Relaxed structures from a DFT study of these cases:
- RuO4 adsorbed on a full inhibitor layer of hexafluoroacetylacetone (enol) (bound by Hhfac → C5HO2F6* + ½ H2; 2.5 per nm²) on bare Ru(0001)
- the reaction RuO4 → RuO3* + O* at a full inhibitor layer of hexafluoroacetylacetone (enol) (bound by Hhfac → C5HO2F6* + ½ H2; 2.5 per nm²) on bare Ru(0001)
- the reaction RuO4 → RuO4* (between the inhibitors) at a full inhibitor layer of hexafluoroacetylacetone (enol) (bound by Hhfac → C5HO2F6* + ½ H2; 2.5 per nm²) on bare Ru(0001)
- the reaction [C5HF6O2]* + RuO4 → [C5HF6O2]O2RuO2* at a full inhibitor layer of hexafluoroacetylacetone (enol) (bound by Hhfac → C5HO2F6* + ½ H2; 2.5 per nm²) on bare Ru(0001)
- RuO4 adsorbed on a full inhibitor layer of hexafluoroacetylacetone (enol) (bound by Hhfac → C5HO2F6* + ½ H2; 2.5 per nm²), less one molecule per cell, on bare Ru(0001)
- the reaction RuO4 → RuO3* + O* at a full inhibitor layer of hexafluoroacetylacetone (enol) (bound by Hhfac → C5HO2F6* + ½ H2; 2.5 per nm²), less one molecule per cell, on bare Ru(0001)

They can include metastable forms and reference structures, such as a clean host or a free molecule. Learned potentials proposed many of the starting structures, and made any amorphous part.

A slab (C20F24H4O12Ru101), relaxed in r2SCAN+rVV10 with the first 50 atoms held:
161
Lattice="13.485 0 0 -6.7425 11.6784 0 0 0 27.5" pbc="T T F"
Ru 0 1.557 6
Ru 2.697 1.557 6
Ru 5.394 1.557 6
Ru 8.091 1.557 6
Ru 10.788 1.557 6
Ru -1.349 3.893 6
Ru 1.348 3.893 6
Ru 4.045 3.893 6
Ru 6.742 3.893 6
Ru 9.439 3.893 6
Ru -2.697 6.229 6
Ru 0 6.229 6
Ru 2.697 6.229 6
Ru 5.394 6.229 6
Ru 8.091 6.229 6
Ru -4.046 8.564 6
Ru -1.349 8.564 6
Ru 1.348 8.564 6
Ru 4.045 8.564 6
Ru 6.742 8.564 6
Ru -5.394 10.9 6
Ru -2.697 10.9 6
Ru 0 10.9 6
Ru 2.697 10.9 6
Ru 5.394 10.9 6
Ru 1.348 0.779 8.126
Ru 4.045 0.779 8.126
Ru 6.742 0.779 8.126
Ru 9.439 0.779 8.126
Ru 12.136 0.779 8.126
Ru 0 3.114 8.126
Ru 2.697 3.114 8.126
Ru 5.394 3.114 8.126
Ru 8.091 3.114 8.126
Ru 10.788 3.114 8.126
Ru -1.349 5.45 8.126
Ru 1.348 5.45 8.126
Ru 4.045 5.45 8.126
Ru 6.742 5.45 8.126
Ru 9.439 5.45 8.126
Ru -2.697 7.786 8.126
Ru 0 7.786 8.126
Ru 2.697 7.786 8.126
Ru 5.394 7.786 8.126
Ru 8.091 7.786 8.126
Ru -4.046 10.121 8.126
Ru -1.349 10.121 8.126
Ru 1.348 10.121 8.126
Ru 4.045 10.121 8.126
Ru 6.742 10.121 8.126
Ru -0.015 1.556 10.241
Ru 10.786 1.555 10.25
Ru 1.352 3.867 10.234
Ru 6.743 3.881 10.249
Ru -0.018 6.242 10.23
Ru 2.708 6.242 10.224
Ru 5.406 6.229 10.241
Ru 8.102 6.226 10.242
Ru -4.048 8.554 10.232
Ru 1.343 8.563 10.248
Ru -5.404 10.899 10.235
Ru -2.699 10.909 10.242
Ru 5.389 1.541 10.276
Ru 8.085 1.545 10.254
Ru 2.713 1.565 10.258
Ru -1.35 3.894 10.269
Ru 4.038 3.906 10.258
Ru 9.437 3.914 10.258
Ru -2.701 6.228 10.263
Ru -1.342 8.559 10.268
Ru 4.068 8.572 10.266
Ru 6.743 8.578 10.28
Ru -0.009 10.908 10.272
Ru 2.694 10.898 10.269
Ru 5.399 10.906 10.254
Ru 1.366 5.44 12.229
Ru 1.375 0.811 12.299
Ru 6.749 0.791 12.336
Ru 9.44 0.791 12.282
Ru 12.152 0.778 12.308
Ru 2.695 3.142 12.299
Ru 5.36 3.116 12.27
Ru 8.108 3.109 12.277
Ru 10.76 3.091 12.296
Ru 0 3.169 12.343
Ru -1.328 5.404 12.303
Ru 6.764 5.422 12.292
Ru 4.073 5.502 12.319
Ru 5.395 7.732 12.336
Ru -2.695 7.79 12.274
Ru 2.678 7.801 12.287
Ru 8.102 7.813 12.268
Ru -4.015 10.143 12.257
Ru -1.345 10.105 12.281
Ru 1.328 10.137 12.292
Ru 4.048 10.121 12.299
Ru 4.001 0.708 12.355
Ru 9.412 5.468 12.366
Ru 0 7.792 12.448
Ru 6.744 10.122 12.447
O 9.511 2.215 14.042
O -0.368 4.555 14.003
O -3.682 11.171 14.02
O 5.032 6.43 14.054
C 0.696 5.441 14.231
C 1.794 0.065 14.273
O 12.321 0.531 14.283
C 6.207 5.691 14.341
O 2.369 7.907 14.255
O 6.764 1.03 14.386
O 9.258 5.297 14.384
C 0.192 6.816 14.437
C 1.051 7.944 14.442
F 5.103 3.481 14.465
C -5.995 10.693 14.451
C 6.101 10.998 14.465
F -3.578 8.059 14.554
H 7.213 7.526 14.661
F 3.905 10.18 14.688
F 1.203 10.268 14.762
F 2.4 3.907 14.87
H -0.755 6.909 14.963
H 7.798 9.809 15.008
C 5.804 4.475 15.172
C 7.22 6.541 15.169
C 9.461 2.034 15.326
C 1.594 4.908 15.334
C 8.698 6.062 15.334
C 0.655 9.119 15.296
C 5.159 10.131 15.275
F 11.523 3.194 15.408
F 5.5 8.852 15.352
F -0.664 9.316 15.381
C 1.948 0.938 15.51
F 3.079 1.655 15.458
C 7.179 1.071 15.562
F 6.884 3.837 15.623
F 0.914 1.763 15.692
C -3.844 7.274 15.66
F 2.397 5.835 15.847
C 8.434 1.473 16.046
F 5.119 0.027 16.105
F -2.665 6.844 16.092
C 10.674 2.497 16.153
F 4.992 4.747 16.178
F 0.875 4.392 16.338
O 6.717 6.762 16.489
F 1.143 9.022 16.529
F 5.002 10.584 16.512
F 2.035 0.161 16.615
C 6.139 0.688 16.638
O 8.781 5.348 16.584
F -4.35 8.12 16.556
F 11.315 1.441 16.669
H 8.575 1.42 17.118
F 5.666 1.791 17.235
F 10.292 3.251 17.19
F -0.044 11.592 17.583
Ru 7.57 5.871 17.92
O 6.665 4.549 18.407
O 8.286 6.942 18.985

A slab (C15F18H3O10Ru101), relaxed in r2SCAN+rVV10 with the first 50 atoms held:
147
Lattice="13.485 0 0 -6.7425 11.6784 0 0 0 22.5" pbc="T T F"
Ru 0 1.557 6
Ru 2.697 1.557 6
Ru 5.394 1.557 6
Ru 8.091 1.557 6
Ru 10.788 1.557 6
Ru -1.349 3.893 6
Ru 1.348 3.893 6
Ru 4.045 3.893 6
Ru 6.742 3.893 6
Ru 9.439 3.893 6
Ru -2.697 6.229 6
Ru 0 6.229 6
Ru 2.697 6.229 6
Ru 5.394 6.229 6
Ru 8.091 6.229 6
Ru -4.046 8.564 6
Ru -1.349 8.564 6
Ru 1.348 8.564 6
Ru 4.045 8.564 6
Ru 6.742 8.564 6
Ru -5.394 10.9 6
Ru -2.697 10.9 6
Ru 0 10.9 6
Ru 2.697 10.9 6
Ru 5.394 10.9 6
Ru 1.348 0.779 8.126
Ru 4.045 0.779 8.126
Ru 6.742 0.779 8.126
Ru 9.439 0.779 8.126
Ru 12.136 0.779 8.126
Ru 0 3.114 8.126
Ru 2.697 3.114 8.126
Ru 5.394 3.114 8.126
Ru 8.091 3.114 8.126
Ru 10.788 3.114 8.126
Ru -1.349 5.45 8.126
Ru 1.348 5.45 8.126
Ru 4.045 5.45 8.126
Ru 6.742 5.45 8.126
Ru 9.439 5.45 8.126
Ru -2.697 7.786 8.126
Ru 0 7.786 8.126
Ru 2.697 7.786 8.126
Ru 5.394 7.786 8.126
Ru 8.091 7.786 8.126
Ru -4.046 10.121 8.126
Ru -1.349 10.121 8.126
Ru 1.348 10.121 8.126
Ru 4.045 10.121 8.126
Ru 6.742 10.121 8.126
Ru -0.009 1.559 10.235
Ru 10.789 1.558 10.238
Ru -1.346 3.89 10.239
Ru 1.355 3.865 10.236
Ru 6.729 3.869 10.224
Ru 9.436 3.894 10.239
Ru -0.018 6.245 10.226
Ru 2.71 6.238 10.22
Ru 5.397 6.234 10.221
Ru 8.093 6.23 10.235
Ru 1.335 8.555 10.245
Ru 4.054 8.572 10.246
Ru -5.397 10.894 10.241
Ru 2.686 10.894 10.249
Ru 5.385 1.537 10.284
Ru 2.713 1.568 10.263
Ru 8.092 1.562 10.257
Ru 4.044 3.9 10.278
Ru -2.702 6.236 10.256
Ru -4.055 8.548 10.251
Ru -1.344 8.561 10.269
Ru 6.76 8.585 10.281
Ru -2.703 10.902 10.252
Ru -0.018 10.906 10.259
Ru 5.403 10.905 10.253
Ru 1.354 5.445 12.221
Ru 9.462 0.717 12.302
Ru 1.384 0.817 12.303
Ru 12.158 0.781 12.29
Ru 2.702 3.147 12.313
Ru 5.363 3.099 12.303
Ru 10.786 3.107 12.344
Ru 0 3.172 12.335
Ru -1.331 5.403 12.287
Ru 6.726 5.427 12.255
Ru 9.411 5.431 12.29
Ru 4.076 5.519 12.328
Ru -2.688 7.789 12.298
Ru 2.664 7.798 12.279
Ru 5.368 7.778 12.277
Ru -4.022 10.136 12.272
Ru -1.335 10.138 12.281
Ru 1.319 10.136 12.285
Ru 4.052 10.108 12.281
Ru 4.004 0.689 12.374
Ru 6.731 0.791 12.359
Ru 8.008 3.132 12.396
Ru 8.092 7.717 12.43
Ru -0.012 7.782 12.446
Ru 6.731 10.153 12.429
O 7.219 2.076 13.916
O -0.388 4.543 14.014
O 4.982 6.653 13.985
O -3.703 11.153 14.038
O 9.379 0.625 14.214
O 10.578 3.059 14.206
C 0.687 5.424 14.221
C 6.221 6.025 14.226
O 2.34 7.935 14.245
C 1.799 0.099 14.289
O 12.333 0.676 14.284
O 9.231 5.546 14.294
C -6.047 10.782 14.444
C 0.192 6.804 14.457
C 7.303 7.027 14.48
C 1.028 7.951 14.456
C 6.074 11.154 14.517
C 8.676 6.712 14.554
F 3.972 10.024 14.633
F -2.738 7.873 14.72
Ru 8.978 2.323 14.792
F 2.308 3.772 14.771
F 1.152 10.283 14.766
F 5.164 4.024 14.989
H -0.753 6.883 14.988
H 6.995 7.92 15.007
H 7.703 9.878 14.975
C 1.631 4.861 15.266
C 0.629 9.141 15.307
C 5.991 5.038 15.357
C -3.881 7.541 15.428
F -0.691 9.33 15.412
C 5.101 10.339 15.361
F 3.14 1.597 15.543
C 1.991 0.91 15.564
F 2.557 5.728 15.66
F 0.976 1.741 15.804
F 7.13 4.493 15.787
F 5.587 9.183 15.815
F -4.386 8.684 15.882
F 0.974 4.436 16.348
O 8.778 2.605 16.426
F 5.413 5.639 16.407
F 4.683 11.048 16.399
F -3.464 6.829 16.468
F 1.134 9.04 16.535
F 2.07 0.066 16.622

A slab (C15F18H3O10Ru101), relaxed in r2SCAN+rVV10 with the first 50 atoms held:
147
Lattice="13.485 0 0 -6.7425 11.6784 0 0 0 22.5" pbc="T T F"
Ru 0 1.557 6
Ru 2.697 1.557 6
Ru 5.394 1.557 6
Ru 8.091 1.557 6
Ru 10.788 1.557 6
Ru -1.349 3.893 6
Ru 1.348 3.893 6
Ru 4.045 3.893 6
Ru 6.742 3.893 6
Ru 9.439 3.893 6
Ru -2.697 6.229 6
Ru 0 6.229 6
Ru 2.697 6.229 6
Ru 5.394 6.229 6
Ru 8.091 6.229 6
Ru -4.046 8.564 6
Ru -1.349 8.564 6
Ru 1.348 8.564 6
Ru 4.045 8.564 6
Ru 6.742 8.564 6
Ru -5.394 10.9 6
Ru -2.697 10.9 6
Ru 0 10.9 6
Ru 2.697 10.9 6
Ru 5.394 10.9 6
Ru 1.348 0.779 8.126
Ru 4.045 0.779 8.126
Ru 6.742 0.779 8.126
Ru 9.439 0.779 8.126
Ru 12.136 0.779 8.126
Ru 0 3.114 8.126
Ru 2.697 3.114 8.126
Ru 5.394 3.114 8.126
Ru 8.091 3.114 8.126
Ru 10.788 3.114 8.126
Ru -1.349 5.45 8.126
Ru 1.348 5.45 8.126
Ru 4.045 5.45 8.126
Ru 6.742 5.45 8.126
Ru 9.439 5.45 8.126
Ru -2.697 7.786 8.126
Ru 0 7.786 8.126
Ru 2.697 7.786 8.126
Ru 5.394 7.786 8.126
Ru 8.091 7.786 8.126
Ru -4.046 10.121 8.126
Ru -1.349 10.121 8.126
Ru 1.348 10.121 8.126
Ru 4.045 10.121 8.126
Ru 6.742 10.121 8.126
Ru -0.015 1.56 10.242
Ru 8.093 1.554 10.248
Ru 10.791 1.567 10.239
Ru -1.345 3.889 10.239
Ru 1.352 3.867 10.232
Ru 6.718 3.871 10.201
Ru 9.453 3.9 10.248
Ru -2.69 6.241 10.248
Ru -0.013 6.24 10.226
Ru 2.705 6.24 10.218
Ru -4.053 8.55 10.244
Ru 1.338 8.552 10.243
Ru 4.057 8.574 10.249
Ru -5.399 10.899 10.241
Ru -2.704 10.901 10.245
Ru 2.694 10.89 10.245
Ru 2.711 1.569 10.263
Ru 5.39 1.55 10.28
Ru 4.056 3.908 10.287
Ru 5.419 6.231 10.253
Ru 8.077 6.225 10.264
Ru -1.342 8.56 10.269
Ru 6.761 8.588 10.277
Ru -0.016 10.9 10.255
Ru 5.399 10.907 10.26
Ru 1.356 5.428 12.231
Ru 9.479 0.727 12.286
Ru 1.379 0.82 12.302
Ru 6.729 0.759 12.35
Ru 12.141 0.792 12.314
Ru 2.716 3.144 12.324
Ru 8.164 3.098 12.328
Ru 10.7 3.095 12.349
Ru -0.024 3.171 12.338
Ru -1.341 5.385 12.295
Ru 4.044 5.527 12.34
Ru 9.467 5.488 12.294
Ru -2.683 7.798 12.287
Ru 2.671 7.791 12.276
Ru 5.374 7.776 12.279
Ru -4.02 10.144 12.267
Ru -1.343 10.114 12.278
Ru 1.332 10.128 12.277
Ru 4.045 10.124 12.295
Ru 4.006 0.721 12.378
Ru 5.267 3.042 12.351
Ru 6.725 5.446 12.383
Ru 8.081 7.745 12.402
Ru -0.003 7.773 12.441
Ru 6.73 10.159 12.436
O 6.683 3.756 13.445
O 9.423 3.01 13.969
O -0.416 4.531 14.021
O -3.668 11.182 14.019
O 5.054 6.844 14.065
C 0.671 5.403 14.228
O 2.374 7.858 14.248
C 1.829 0.118 14.285
O 12.354 0.659 14.303
O 6.897 0.991 14.292
O 9.294 5.657 14.301
C 6.276 6.239 14.315
C -6.004 10.788 14.434
Ru 8.666 1.341 14.535
C 0.194 6.79 14.456
C 7.412 7.196 14.498
C 1.062 7.91 14.452
C 6.111 11.134 14.513
C 8.762 6.812 14.591
F -2.654 7.98 14.697
F 3.971 10.131 14.712
F 1.299 10.226 14.686
F 2.303 3.775 14.822
H -0.747 6.892 14.99
H 7.163 8.1 15.03
H 7.766 9.887 14.96
C 1.589 4.841 15.3
C 0.707 9.125 15.279
F 5.071 4.47 15.396
C -3.768 7.637 15.444
F -0.595 9.397 15.374
C 5.165 10.314 15.378
C 6.085 5.333 15.543
C 2.024 0.908 15.573
F 3.171 1.597 15.564
F 2.478 5.723 15.743
F 5.597 9.099 15.712
O 9.576 0.79 15.817
F 1.005 1.727 15.834
F 7.186 4.655 15.877
F -4.256 8.774 15.929
F 0.894 4.395 16.352
F -3.312 6.913 16.458
F 1.211 9.052 16.504
F 4.893 10.96 16.5
F 2.109 0.043 16.615
F 5.775 6.122 16.596
